Relaxed structures from a DFT study of P on Ge's site next to a vacancy of Si in SiGe (F-43m)

They can include metastable forms and reference structures, such as a clean host or a free molecule. Learned potentials proposed many of the starting structures, and made any amorphous part.

A periodic cell (Ge127PSi127, charge -1), relaxed in HSE06:
255
Lattice="-11.1025 11.1025 11.1025 11.1025 -11.1025 11.1025 11.1025 11.1025 -11.1025" pbc="T T T"
Ge 8.33 8.326 -8.325
Si 9.71 6.935 -6.934
Si 6.935 9.7 -6.929
Si 6.928 15.264 -6.929
Ge 13.881 5.597 -5.596
Ge 11.11 8.335 -5.57
Ge 8.332 11.099 -5.557
Ge 8.324 5.54 -5.536
Ge 5.553 8.302 -5.53
Ge 5.543 13.878 -5.54
Si 15.261 4.191 -4.19
Si 12.482 6.939 -4.174
Si 4.161 9.703 -4.158
Si 9.712 9.706 -4.168
Si 6.942 12.488 -4.163
Si 4.163 15.272 -4.153
Si 6.919 6.898 -4.135
Si 4.148 3.964 -3.946
Ge 13.88 2.79 -2.786
Ge 19.419 2.776 -2.775
Ge 11.09 5.541 -2.781
Ge 2.784 8.309 -2.764
Ge 8.324 8.308 -2.774
Ge 5.556 11.096 -2.774
Ge 11.1 11.099 -2.779
Ge 2.776 13.88 -2.767
Ge 8.276 2.751 -2.738
Ge 5.563 5.483 -2.716
Ge 2.762 2.462 -2.445
Si 9.716 1.388 -1.388
Si 15.262 1.39 -1.385
Si 20.806 1.389 -1.386
Si 12.49 4.167 -1.389
Si 18.031 4.168 -1.393
Si 4.161 6.908 -1.376
Si 9.719 6.935 -1.379
Si 6.943 9.704 -1.384
Si 4.169 12.489 -1.386
Si 1.388 15.275 -1.382
Si 1.392 4.12 -1.337
Si 6.898 4.094 -1.279
Ge 2.763 0.331 -0.313
Ge 5.346 2.588 -0.185
Ge 8.276 0.038 -0.025
Ge 13.88 -0.011 0.015
Ge 19.419 0 0
Ge 11.105 2.777 0.001
Ge 16.648 2.778 0.002
Ge 2.793 5.52 0.036
Ge 8.334 5.536 -0.005
Ge 13.878 5.557 0
Ge 0.006 8.319 0
Ge 5.555 8.309 -0.001
Ge 11.109 8.331 0
Ge 2.775 11.099 -0.004
Ge 8.333 11.098 0.005
Ge -0.003 13.883 0.004
Ge 5.554 13.883 0.002
Ge 2.779 16.67 -0.005
Si 4.149 -1.17 1.189
Si 1.393 1.439 1.345
Si 6.899 1.496 1.32
Si 4.251 4.119 1.344
Si 15.261 -1.414 1.416
Si 20.819 -1.381 1.383
Si 12.49 1.386 1.391
Si 18.031 1.382 1.393
Si 9.726 4.171 1.395
Si 15.262 4.166 1.39
Si 1.395 6.929 1.386
Si 6.95 6.927 1.39
Si 12.496 6.947 1.394
Si -1.381 9.713 1.382
Si 4.165 9.706 1.378
Si 9.728 9.716 1.4
Si 1.39 12.492 1.385
Si 6.942 12.491 1.389
Si -1.39 15.272 1.398
Si 4.164 15.279 1.383
Si 1.396 18.075 1.371
Ge 2.798 -2.652 2.655
Ge 0.017 0.018 2.743
Ge 5.563 0.06 2.708
Ge 2.793 2.811 2.745
Ge 8.324 -2.76 2.765
Ge 13.881 -2.82 2.822
Ge 11.09 -0.005 2.765
Ge 16.649 -0.01 2.787
Ge 8.334 2.771 2.761
Ge 13.878 2.775 2.781
Ge 19.408 2.775 2.787
Ge 5.548 5.546 2.77
Ge -0.003 5.552 2.777
Ge 11.113 5.554 2.779
Ge -2.768 8.324 2.768
Ge 2.781 8.32 2.773
Ge 8.328 8.325 2.774
Ge 0.004 11.102 2.775
Ge 5.544 11.101 2.766
Ge -2.78 13.878 2.796
Ge 2.775 13.887 2.772
Ge 0.008 16.674 2.769
Si 4.159 -4.089 4.092
Si 1.397 -1.368 4.133
Si 6.919 -1.36 4.123
Si 4.161 1.4 4.133
Si 9.71 -4.158 4.159
Si 15.261 -4.235 4.238
Si 12.482 -1.398 4.164
Si -1.382 1.39 4.15
Si 9.719 1.396 4.16
Si 15.262 1.384 4.171
Si 1.394 4.161 4.153
Si 6.95 4.165 4.152
Si 12.496 4.169 4.172
Si -1.383 6.938 4.163
Si 4.173 6.937 4.161
Si 9.719 6.94 4.164
Si -4.146 9.709 4.157
Si 1.399 9.713 4.157
Si 6.929 9.712 4.154
Si -1.382 12.489 4.169
Si 4.163 12.495 4.156
Si -4.178 15.227 4.222
Si 1.386 15.278 4.158
Ge 5.553 -2.755 5.526
Ge 2.784 0.011 5.534
Ge 8.325 0.001 5.533
Ge 0.006 2.775 5.544
Ge 5.555 2.774 5.534
Ge -2.768 5.543 5.549
Ge 2.781 5.548 5.545
Ge -5.527 8.321 5.545
Ge 0.02 8.319 5.544
Ge 2.778 11.106 5.549
Ge 8.305 11.103 5.539
Ge 5.547 13.894 5.537
Ge 8.33 -5.549 5.551
Ge 11.11 -2.795 5.559
Ge 13.874 -0.008 5.555
Ge 11.109 2.776 5.555
Ge 8.328 5.549 5.55
Ge 13.882 5.56 5.559
Ge 5.546 8.328 5.553
Ge 11.099 8.33 5.555
Ge -2.757 11.083 5.555
Ge -5.561 13.812 5.637
Ge -0.002 13.885 5.556
Ge 13.9 -5.672 5.675
Si 9.717 -6.944 6.946
Si 6.935 -4.154 6.925
Si 4.161 -1.382 6.928
Si 9.713 -1.393 6.93
Si 1.388 1.382 6.932
Si 6.943 1.391 6.929
Si 12.494 1.388 6.945
Si -1.381 4.158 6.938
Si 4.165 4.154 6.931
Si 9.728 4.176 6.941
Si -4.146 6.933 6.934
Si 1.399 6.932 6.938
Si 6.929 6.929 6.937
Si 12.515 6.973 6.944
Si -1.356 9.704 6.929
Si 4.163 9.717 6.942
Si 9.67 9.698 6.923
Si 1.392 12.494 6.937
Si 6.928 12.498 6.933
Si 12.5 -4.194 6.959
Si -6.816 9.75 6.975
Si -4.181 12.368 6.996
Si -1.419 15.233 6.957
Ge 11.12 -5.584 8.345
Ge 5.546 -5.54 8.317
Ge 2.771 -2.773 8.319
Ge 8.332 -2.782 8.324
Ge 5.556 0.001 8.321
Ge 11.1 -0.003 8.324
Ge -2.775 2.777 8.329
Ge 2.775 2.771 8.323
Ge 8.333 2.781 8.323
Ge 5.544 5.542 8.326
Ge -5.548 5.563 8.33
Ge 0.004 5.551 8.326
Ge 11.119 5.572 8.328
Ge -2.757 8.33 8.308
Ge 2.778 8.325 8.331
Ge 8.305 8.315 8.327
Ge -8.295 8.382 8.326
P -5.56 11.111 8.335
Ge 0.008 11.106 8.33
Ge 5.546 11.106 8.33
Ge 11.043 11.075 8.299
Si -4.181 9.772 9.592
Si 4.16 -4.156 9.711
Si 9.721 -4.177 9.717
Si 1.391 -1.383 9.715
Si 6.942 -1.388 9.713
Si 12.491 -1.395 9.709
Si -1.387 1.387 9.717
Si 4.169 1.389 9.714
Si 9.715 1.39 9.714
Si -4.161 4.171 9.716
Si 1.39 4.16 9.717
Si 6.943 4.165 9.715
Si -1.382 6.944 9.713
Si 4.163 6.932 9.719
Si -6.939 6.962 9.708
Si 9.718 6.952 9.714
Si 1.392 9.713 9.719
Si 6.928 9.709 9.723
Ge -5.561 8.413 11.036
Ge 11.04 -8.295 11.135
Ge 8.306 -5.54 11.102
Ge 5.543 -2.765 11.102
Ge 2.776 0.009 11.105
Ge 8.328 0.002 11.104
Ge -0.003 2.78 11.107
Ge 5.554 2.777 11.107
Ge 2.775 5.547 11.112
Ge -2.78 5.571 11.102
Ge 8.33 5.555 11.107
Ge -0.002 8.331 11.11
Ge 5.547 8.313 11.118
Ge 11.113 8.354 11.086
Si 9.669 -6.918 12.512
Si 6.928 -4.154 12.489
Si 4.163 -1.377 12.497
Si 1.388 1.393 12.499
Si 6.941 1.389 12.498
Si -1.39 4.174 12.497
Si 4.164 4.158 12.503
Si 1.386 6.934 12.503
Si 6.936 6.924 12.513
Si -4.178 6.997 12.451
Si -1.419 9.733 12.458
Ge -5.55 5.589 13.849
Ge 5.549 -5.549 13.881
Ge 2.78 -2.769 13.887
Ge 0.016 0.001 13.899
Ge 5.555 0.003 13.89
Ge -2.773 2.78 13.882
Ge 2.779 2.77 13.895
Ge 0.008 5.545 13.898
Ge 5.553 5.522 13.916
Si 4.168 -4.159 15.27
Si 1.413 -1.383 15.3
Si -1.385 1.387 15.278
Si 4.163 1.381 15.289
Si 1.396 4.147 15.299
Si -4.167 4.186 15.251
Ge 2.808 -0.001 16.709
Ge 0.01 2.759 16.681
Si 1.386 1.362 18.099
Si 1.387 -1.33 20.792

A periodic cell (Ge127PSi127, charge -1, net moment 2 μB), relaxed in HSE06:
255
Lattice="-11.1025 11.1025 11.1025 11.1025 -11.1025 11.1025 11.1025 11.1025 -11.1025" pbc="T T T"
Si 9.725 6.953 -6.928
Ge 8.323 11.103 -5.553
Ge 8.345 5.557 -5.546
Ge 13.889 5.557 -5.545
Ge 11.108 8.338 -5.545
Si 15.271 4.162 -4.161
Si 6.941 6.937 -4.165
Si 12.493 6.942 -4.16
Si 9.712 9.721 -4.161
Si 6.936 12.492 -4.163
Si 9.725 4.174 -4.15
Ge 13.878 2.776 -2.775
Ge 5.551 5.547 -2.784
Ge 11.108 5.557 -2.764
Ge 8.326 8.327 -2.776
Ge 5.547 11.101 -2.777
Si 15.266 1.386 -1.387
Si 6.937 4.162 -1.39
Si 12.492 4.162 -1.382
Si 4.16 6.937 -1.393
Si 9.712 6.941 -1.382
Si 15.264 6.935 -1.388
Si 6.937 9.715 -1.387
Si 12.485 9.714 -1.388
Si 4.157 12.489 -1.387
Si 4.157 18.04 -1.39
Ge 5.547 2.777 -0.001
Ge 11.1 2.772 0.001
Ge 16.653 2.777 0
Ge 8.323 5.549 0.001
Ge 2.766 5.561 0
Ge 13.878 5.55 0.002
Ge 5.547 8.326 -0.001
Ge 11.101 8.327 0.002
Ge 2.766 11.105 0.003
Ge 8.327 11.103 0
Ge 5.549 13.879 -0.003
Ge 2.766 16.65 0
Si 4.163 -1.387 1.386
Si 1.388 1.389 1.385
Si 6.938 1.388 1.388
Si 12.49 1.385 1.389
Si 18.041 1.387 1.388
Si 4.157 4.169 1.387
Si 9.713 4.162 1.389
Si 15.267 4.165 1.392
Si 6.936 6.94 1.389
Si 12.493 6.942 1.39
Si 1.368 6.957 1.384
Si 4.157 9.716 1.387
Si 9.716 9.716 1.392
Si 1.375 12.493 1.39
Si 6.938 12.49 1.388
Si 4.16 15.265 1.387
Si 1.385 18.04 1.391
Si -1.428 15.227 1.508
Ge 2.775 -2.776 2.776
Ge 8.328 -2.776 2.776
Ge -0.002 0.001 2.772
Ge 5.551 0 2.777
Ge 11.108 -0.008 2.779
Ge 16.65 -0.001 2.777
Ge 2.774 2.777 2.776
Ge 8.325 2.775 2.779
Ge 13.877 2.776 2.778
Ge -0.003 5.557 2.776
Ge 5.543 5.557 2.779
Ge 11.103 5.552 2.776
Ge 2.753 8.345 2.777
Ge 8.327 8.326 2.778
Ge -0.059 11.143 2.763
Ge 5.549 11.099 2.777
Ge 2.77 13.878 2.776
Ge 0.005 16.659 2.795
Ge -2.776 19.425 2.776
Si -1.427 12.611 4.125
Si -4.044 15.227 4.124
Si 4.169 -4.161 4.162
Si 9.718 -4.164 4.165
Si 1.389 -1.382 4.162
Si 6.942 -1.386 4.166
Si 12.5 -1.401 4.165
Si 18.04 -1.391 4.162
Si -1.39 1.389 4.162
Si 4.165 1.392 4.166
Si 9.716 1.384 4.167
Si 15.26 1.386 4.169
Si 1.387 4.167 4.165
Si 6.934 4.165 4.167
Si 12.489 4.164 4.167
Si -1.398 6.95 4.155
Si 4.149 6.949 4.165
Si 9.715 6.938 4.167
Si 1.349 9.746 4.153
Si 6.937 9.709 4.17
Si 4.16 12.489 4.162
Si 1.401 15.277 4.174
Ge 16.653 -2.784 5.547
Ge -2.776 5.557 5.549
Ge -0.007 8.333 5.545
Ge -2.79 11.143 5.493
Ge 2.766 11.103 5.547
Ge 5.551 13.875 5.55
Ge 8.326 -5.551 5.552
Ge 5.552 -2.775 5.55
Ge 11.101 -2.774 5.558
Ge 2.775 0.002 5.55
Ge 8.325 0.003 5.559
Ge 13.868 0 5.562
Ge 0 2.776 5.552
Ge 5.553 2.774 5.559
Ge 11.099 2.776 5.557
Ge 16.646 2.778 5.557
Ge 8.327 5.549 5.557
Ge 2.777 5.55 5.558
Ge 13.88 5.558 5.551
Ge 5.55 8.317 5.562
Ge 11.108 8.329 5.551
Ge 8.329 11.095 5.557
Ge 0.005 13.897 5.557
Si 9.718 -6.938 6.939
Si 6.94 -4.16 6.942
Si 12.494 -4.167 6.936
Si 4.162 -1.389 6.935
Si 15.263 -1.393 6.938
Si 1.39 1.39 6.942
Si -1.388 4.167 6.939
Si 9.705 4.154 6.95
Si 15.252 4.165 6.949
Si 1.384 6.944 6.936
Si 12.487 6.936 6.944
Si -4.168 6.958 6.92
Si -1.399 9.746 6.901
Si 4.157 9.712 6.938
Si 9.715 9.701 6.949
Si -4.162 12.493 6.927
Si 1.385 12.493 6.937
Si 6.94 12.488 6.94
Si 9.71 -1.385 6.952
Si 6.934 1.384 6.954
Si 12.47 1.384 6.957
Si 4.166 4.16 6.952
Si 6.935 6.92 6.958
Ge 8.328 -8.327 8.326
Ge 5.552 -5.552 8.327
Ge 11.101 -5.545 8.329
Ge 2.775 -2.775 8.328
Ge 8.315 -2.764 8.339
Ge 13.869 -2.772 8.33
Ge -0.002 0.002 8.327
Ge 5.539 -0.012 8.331
Ge -2.776 2.777 8.326
Ge 2.786 2.764 8.339
Ge 8.322 2.771 8.348
Ge 13.855 2.777 8.345
Ge 11.095 5.545 8.333
Ge -5.552 5.562 8.318
Ge 0.006 5.55 8.329
Ge -2.775 8.345 8.305
Ge 2.778 8.319 8.33
Ge 8.328 8.305 8.345
Ge -5.55 11.105 8.319
Ge -0.005 11.102 8.318
Ge 5.549 11.099 8.326
Ge -2.776 13.878 8.322
Ge 11.067 0.014 8.363
Ge 5.565 5.516 8.364
Si 6.942 -6.937 9.717
Si 12.5 -6.938 9.702
Si 9.71 -4.151 9.718
Si 6.939 -1.365 9.738
Si 12.475 -1.383 9.719
Si -1.386 1.392 9.717
Si 4.186 1.389 9.738
Si -4.165 4.169 9.709
Si 1.4 4.16 9.718
Si 12.452 4.153 9.746
Si -1.387 6.949 9.702
Si 4.167 6.924 9.72
Si 9.703 6.901 9.747
Si -4.165 9.716 9.709
Si 1.386 9.712 9.709
Si 6.937 9.708 9.716
Si 12.488 9.709 9.712
Si -6.939 12.489 9.709
Si -1.39 12.489 9.712
Si 9.633 1.36 9.782
Si 6.91 4.081 9.783
Ge 11.108 -8.324 11.095
Ge 8.325 -5.544 11.106
Ge 5.539 -2.772 11.091
Ge 11.067 -2.739 11.117
Ge 2.778 -0.012 11.091
Ge 0.007 2.774 11.106
Ge 11.043 2.762 11.143
Ge 2.811 5.516 11.117
Ge 8.313 5.492 11.143
Ge -2.774 5.557 11.095
Ge -5.553 8.326 11.099
Ge 0.01 8.318 11.102
Ge 5.553 8.318 11.105
Ge 11.097 8.318 11.103
Ge -8.329 11.101 11.099
Ge -2.775 11.099 11.101
Ge 2.774 11.099 11.102
Ge 8.327 11.101 11.099
Ge 8.112 0.123 11.226
Ge 5.675 2.559 11.228
Si 9.716 -6.936 12.487
Si 6.934 -4.149 12.487
Si 4.186 -1.364 12.492
Si 9.633 -1.321 12.462
Si 1.402 1.384 12.487
Si 4.23 4.082 12.462
Si -1.385 4.165 12.487
Si -4.163 6.94 12.488
Si 1.405 6.92 12.487
Si 6.941 6.927 12.493
Si -1.383 9.709 12.489
Si 4.164 9.708 12.49
Si 9.713 9.712 12.49
Ge 5.674 0.125 13.663
Ge 8.325 -8.324 13.877
Ge 5.553 -5.544 13.877
Ge 2.786 -2.764 13.867
Ge 8.322 -2.754 13.874
Ge 0.007 0.003 13.877
Ge -2.773 2.775 13.877
Ge 2.796 2.771 13.874
P 8.314 2.763 13.866
Ge -5.551 5.549 13.875
Ge 0.005 5.549 13.879
Ge 5.591 5.492 13.865
Ge 2.793 8.305 13.88
Si 6.91 -1.32 15.184
Si 4.23 1.359 15.185
Si 6.934 -6.936 15.268
Si 4.166 -4.151 15.263
Si 1.4 -1.385 15.263
Si -1.385 1.384 15.268
Si -4.163 4.162 15.265
Si 1.398 4.154 15.257
Si 4.194 6.901 15.255
Ge 5.565 -2.739 16.619
Ge 2.811 0.014 16.619
Ge 5.591 2.762 16.595
Ge 2.781 5.545 16.647
Ge 0.005 2.776 16.652
Si 4.167 -1.383 18.027
Si 1.405 1.384 18.023
Si 4.194 4.153 18.004
Ge 2.778 -2.772 19.422
Ge 0.009 0 19.42
Ge 2.793 2.777 19.407
Si -1.383 1.386 20.812

A periodic cell (Ge127PSi127, net moment 1 μB), relaxed in DD-r2SCAN (7.7% exact exchange):
255
Lattice="-11.077 11.077 11.077 11.077 -11.077 11.077 11.077 11.077 -11.077" pbc="T T T"
Ge 11.068 11.078 -8.314
Si 9.7 6.934 -6.907
Si 6.921 9.688 -6.921
Si 12.454 9.695 -6.933
Ge 8.331 5.546 -5.515
Ge 13.856 5.543 -5.532
Ge 5.54 8.294 -5.541
Ge 11.081 8.319 -5.532
Ge 8.304 11.077 -5.538
Ge 5.532 13.849 -5.531
Si 15.236 4.152 -4.151
Si 12.461 6.923 -4.152
Si 9.69 9.698 -4.151
Si 6.921 12.463 -4.153
Si 9.704 4.167 -4.125
Si 6.924 6.924 -4.146
Si 4.142 15.23 -4.142
Ge 8.309 2.771 -2.76
Ge 13.849 2.77 -2.764
Ge 5.535 5.54 -2.766
Ge 8.308 8.311 -2.764
Ge 13.845 8.307 -2.775
Ge 5.534 11.075 -2.771
Ge 5.535 16.615 -2.765
Ge 2.767 19.383 -2.763
Ge 11.085 5.547 -2.749
Si 4.15 1.387 -1.381
Si 9.695 1.382 -1.379
Si 15.234 1.382 -1.382
Si 6.919 4.157 -1.379
Si 12.466 4.153 -1.375
Si 4.143 6.931 -1.384
Si 9.691 6.929 -1.375
Si 15.227 6.92 -1.39
Si 6.92 9.696 -1.382
Si 12.458 9.689 -1.39
Si 4.147 12.459 -1.384
Si 4.148 17.995 -1.38
Si 1.378 20.764 -1.38
Ge 2.764 -0.001 0.001
Ge 19.379 -0.002 0
Ge 5.527 2.779 0.003
Ge 11.079 2.766 0.004
Ge 16.619 2.771 0.001
Ge 8.304 5.541 0.004
Ge 13.849 5.539 0.004
Ge 2.734 5.575 0.002
Ge 5.532 8.313 0.001
Ge 11.077 8.311 0.004
Ge 2.757 11.084 0.004
Ge 8.309 11.082 0.001
Ge 5.536 13.842 0
Ge 2.759 16.609 0.005
Si 1.379 1.388 1.382
Si 6.922 1.384 1.383
Si 12.467 1.381 1.385
Si 17.999 1.385 1.389
Si 4.132 4.176 1.383
Si 9.691 4.153 1.384
Si 15.237 4.157 1.386
Si 6.919 6.929 1.385
Si 12.46 6.922 1.385
Si 1.327 6.98 1.384
Si 4.144 9.698 1.386
Si 9.695 9.699 1.386
Si 1.369 12.469 1.386
Si 6.922 12.461 1.389
Si 4.149 15.224 1.384
Si 1.378 17.994 1.389
Si -1.425 15.191 1.507
Ge 5.536 -0.002 2.765
Ge 11.089 -0.012 2.767
Ge 16.612 -0.003 2.774
Ge -2.77 2.773 2.772
Ge 2.762 2.776 2.765
Ge 8.306 2.769 2.767
Ge 13.852 2.769 2.766
Ge 11.076 5.538 2.768
Ge -0.011 5.553 2.77
Ge 5.526 5.551 2.767
Ge 2.739 8.335 2.771
Ge 8.307 8.314 2.766
Ge 13.844 8.306 2.772
Ge -0.07 11.139 2.764
Ge 5.535 11.075 2.774
Ge 2.761 13.846 2.773
Ge 0.002 16.619 2.794
Ge 5.538 16.607 2.763
Ge -2.77 19.378 2.773
Ge 2.765 19.381 2.768
Si 6.927 -1.387 4.145
Si 4.151 1.389 4.145
Si 9.698 1.38 4.146
Si 6.918 4.16 4.146
Si 12.469 4.156 4.147
Si -1.396 6.945 4.145
Si 9.694 6.931 4.147
Si 1.337 9.728 4.144
Si -1.423 12.586 4.139
Si -4.03 15.194 4.139
Si 4.156 17.993 4.144
Si 12.475 -1.402 4.152
Si -1.385 1.385 4.156
Si 15.226 1.384 4.16
Si -4.156 4.158 4.159
Si 1.38 4.162 4.152
Si 4.136 6.937 4.152
Si 6.922 9.688 4.16
Si 4.149 12.46 4.156
Si 1.395 15.239 4.17
Ge 8.31 -5.535 5.54
Ge 5.539 -2.778 5.519
Ge 11.078 -2.77 5.54
Ge 2.759 0.001 5.519
Ge 8.308 0.001 5.529
Ge 13.838 -0.003 5.547
Ge 0.003 2.772 5.54
Ge 5.539 2.77 5.529
Ge 11.084 2.77 5.525
Ge -2.769 5.549 5.538
Ge 2.768 5.541 5.54
Ge 8.308 5.546 5.525
Ge 13.847 5.541 5.541
Ge -5.539 8.319 5.545
Ge -0.008 8.318 5.537
Ge 5.535 8.3 5.547
Ge 11.079 8.309 5.541
Ge -2.776 11.121 5.508
Ge 2.755 11.079 5.536
Ge 8.31 11.071 5.546
Ge -5.495 13.84 5.508
Ge 5.538 13.843 5.539
Ge 0.007 13.87 5.562
Si 9.696 -6.918 6.924
Si 12.464 -4.155 6.922
Si 6.919 -4.146 6.924
Si 4.135 -1.403 6.882
Si 9.686 -1.379 6.924
Si 15.225 -1.391 6.922
Si 1.392 1.381 6.924
Si 6.92 1.383 6.913
Si 12.444 1.387 6.934
Si 4.159 4.149 6.924
Si -1.38 4.159 6.924
Si 9.703 4.165 6.895
Si -4.154 6.927 6.927
Si 1.383 6.926 6.922
Si 6.925 6.906 6.934
Si 12.461 6.923 6.928
Si -6.923 9.693 6.934
Si -1.39 9.72 6.902
Si 4.147 9.687 6.922
Si 9.691 9.681 6.935
Si -4.153 12.464 6.933
Si 1.384 12.463 6.931
Si 6.923 12.46 6.924
Si -6.897 15.226 6.902
Ge 8.31 -8.307 8.306
Ge 5.54 -5.539 8.308
Ge 11.072 -5.523 8.313
Ge 8.298 -2.75 8.312
Ge 13.831 -2.762 8.315
Ge -0.001 0.002 8.308
Ge 5.509 -0.028 8.251
Ge 11.044 0.012 8.327
Ge -2.769 2.772 8.306
Ge 2.788 2.76 8.312
Ge 8.324 2.787 8.267
Ge 13.825 2.77 8.326
Ge 0.014 5.534 8.313
Ge 5.55 5.506 8.327
Ge 11.073 5.535 8.308
Ge -2.764 8.32 8.299
Ge 2.776 8.293 8.315
Ge 8.308 8.287 8.325
Ge -5.538 11.079 8.316
Ge 0.001 11.074 8.311
Ge 5.536 11.073 8.306
Ge 11.076 11.075 8.312
Ge -8.296 13.853 8.298
Si 9.69 -9.692 9.694
Si 6.927 -6.92 9.693
Si 12.462 -6.913 9.686
Si 9.677 -4.129 9.7
Si 6.885 -1.355 9.683
Si 12.436 -1.368 9.7
Si 4.183 1.347 9.683
Si -1.382 1.389 9.693
Si 9.627 1.404 9.713
Si 1.408 4.139 9.7
Si 6.942 4.089 9.713
Si 12.427 4.149 9.719
Si -4.154 4.152 9.694
Si -1.375 6.924 9.687
Si 4.169 6.898 9.7
Si 9.687 6.889 9.719
Si -4.152 9.689 9.696
Si 1.391 9.683 9.693
Si 6.92 9.686 9.693
Ge 11.077 -8.302 11.073
Ge 8.302 -5.529 11.081
Ge 5.526 -2.767 11.065
Ge 10.983 -2.674 11.091
Ge 2.771 -0.012 11.065
Ge 8.024 0.227 11.084
Ge 5.765 2.486 11.084
Ge 0.009 2.765 11.081
Ge 11.023 2.768 11.116
Ge 2.864 5.445 11.091
Ge -2.764 5.539 11.073
Ge 8.305 5.485 11.116
Ge -5.54 8.303 11.078
Ge 0.036 8.273 11.08
Ge 5.544 8.296 11.081
Ge 11.07 8.299 11.082
Ge -2.76 11.066 11.08
Ge 2.774 11.071 11.078
Si 9.69 -6.916 12.46
Si 6.915 -4.139 12.459
Si 4.153 -1.385 12.458
Si 9.525 -1.225 12.451
Si 1.399 1.377 12.459
Si 4.313 3.987 12.451
Si -1.378 4.152 12.46
Si -4.152 6.918 12.459
Si 1.441 6.866 12.461
Si 6.929 6.908 12.463
Si -6.926 9.69 12.46
Si -1.363 9.671 12.46
Si 4.159 9.683 12.463
Si 9.685 9.688 12.461
Ge 5.541 -5.532 13.849
Ge 8.285 -2.736 13.842
Ge 0.006 0.003 13.849
Ge 5.544 0.007 13.804
Ge 2.802 2.748 13.842
Ge -2.766 2.769 13.849
Ge 0.014 5.528 13.847
Ge 5.599 5.469 13.841
Ge -2.763 8.301 13.842
Ge 2.796 8.278 13.848
P 8.293 2.755 13.852
Si 4.157 -4.147 15.235
Si 1.391 -1.381 15.235
Si 6.905 -1.356 15.221
Si -1.381 1.383 15.236
Si 4.182 1.368 15.221
Si 1.406 4.143 15.222
Si -4.154 4.154 15.233
Si -1.377 6.919 15.229
Si 4.189 6.877 15.221
Ge 2.78 0 16.622
Ge 0.01 2.77 16.615
Ge 2.778 5.531 16.614
Si 1.387 1.385 18.004
